Relaxed structures: TaFe6Ga

A uniaxial stress strained TaFe6Ga along [001]. Positive strain is tensile. The atoms and the rest of the lattice relaxed, so that the only stress is the imposed one.

TaFe6Ga (P4/mmm), -3% uniaxial strain along [001], spin-polarized, relaxed in PBEsol (VASP):
{"group": "P4/mmm", "cell": {"a": 3.594, "c": 7.364}, "sites": [["Fe", "1c", 0.5, 0.5, 0], ["Fe", "1d", 0.5, 0.5, 0.5], ["Fe", "4i", 0, 0.5, 0.2625], ["Ga", "1b", 0, 0, 0.5], ["Ta", "1a", 0, 0, 0]]}

TaFe6Ga (P4/mmm), -1.5% uniaxial strain along [001], spin-polarized, relaxed in PBEsol (VASP):
{"group": "P4/mmm", "cell": {"a": 3.571, "c": 7.477}, "sites": [["Fe", "1c", 0.5, 0.5, 0], ["Fe", "1d", 0.5, 0.5, 0.5], ["Fe", "4i", 0, 0.5, 0.2621], ["Ga", "1b", 0, 0, 0.5], ["Ta", "1a", 0, 0, 0]]}

TaFe6Ga (P4/mmm), +1.5% uniaxial strain along [001], spin-polarized, relaxed in PBEsol (VASP):
{"group": "P4/mmm", "cell": {"a": 3.53, "c": 7.705}, "sites": [["Fe", "1c", 0.5, 0.5, 0], ["Fe", "1d", 0.5, 0.5, 0.5], ["Fe", "4i", 0, 0.5, 0.2612], ["Ga", "1b", 0, 0, 0.5], ["Ta", "1a", 0, 0, 0]]}

TaFe6Ga (P4/mmm), +3% uniaxial strain along [001], spin-polarized, relaxed in PBEsol (VASP):
{"group": "P4/mmm", "cell": {"a": 3.512, "c": 7.819}, "sites": [["Fe", "1c", 0.5, 0.5, 0], ["Fe", "1d", 0.5, 0.5, 0.5], ["Fe", "4i", 0, 0.5, 0.2608], ["Ga", "1b", 0, 0, 0.5], ["Ta", "1a", 0, 0, 0]]}

TaFe6Ga (P4/mmm), +3% uniaxial strain along [001], other dimensions held, spin-polarized, relaxed in PBEsol (VASP):
{"group": "P4/mmm", "cell": {"a": 3.55, "c": 7.819}, "sites": [["Fe", "1c", 0.5, 0.5, 0], ["Fe", "1d", 0.5, 0.5, 0.5], ["Fe", "4i", 0, 0.5, 0.2608], ["Ga", "1b", 0, 0, 0.5], ["Ta", "1a", 0, 0, 0]]}
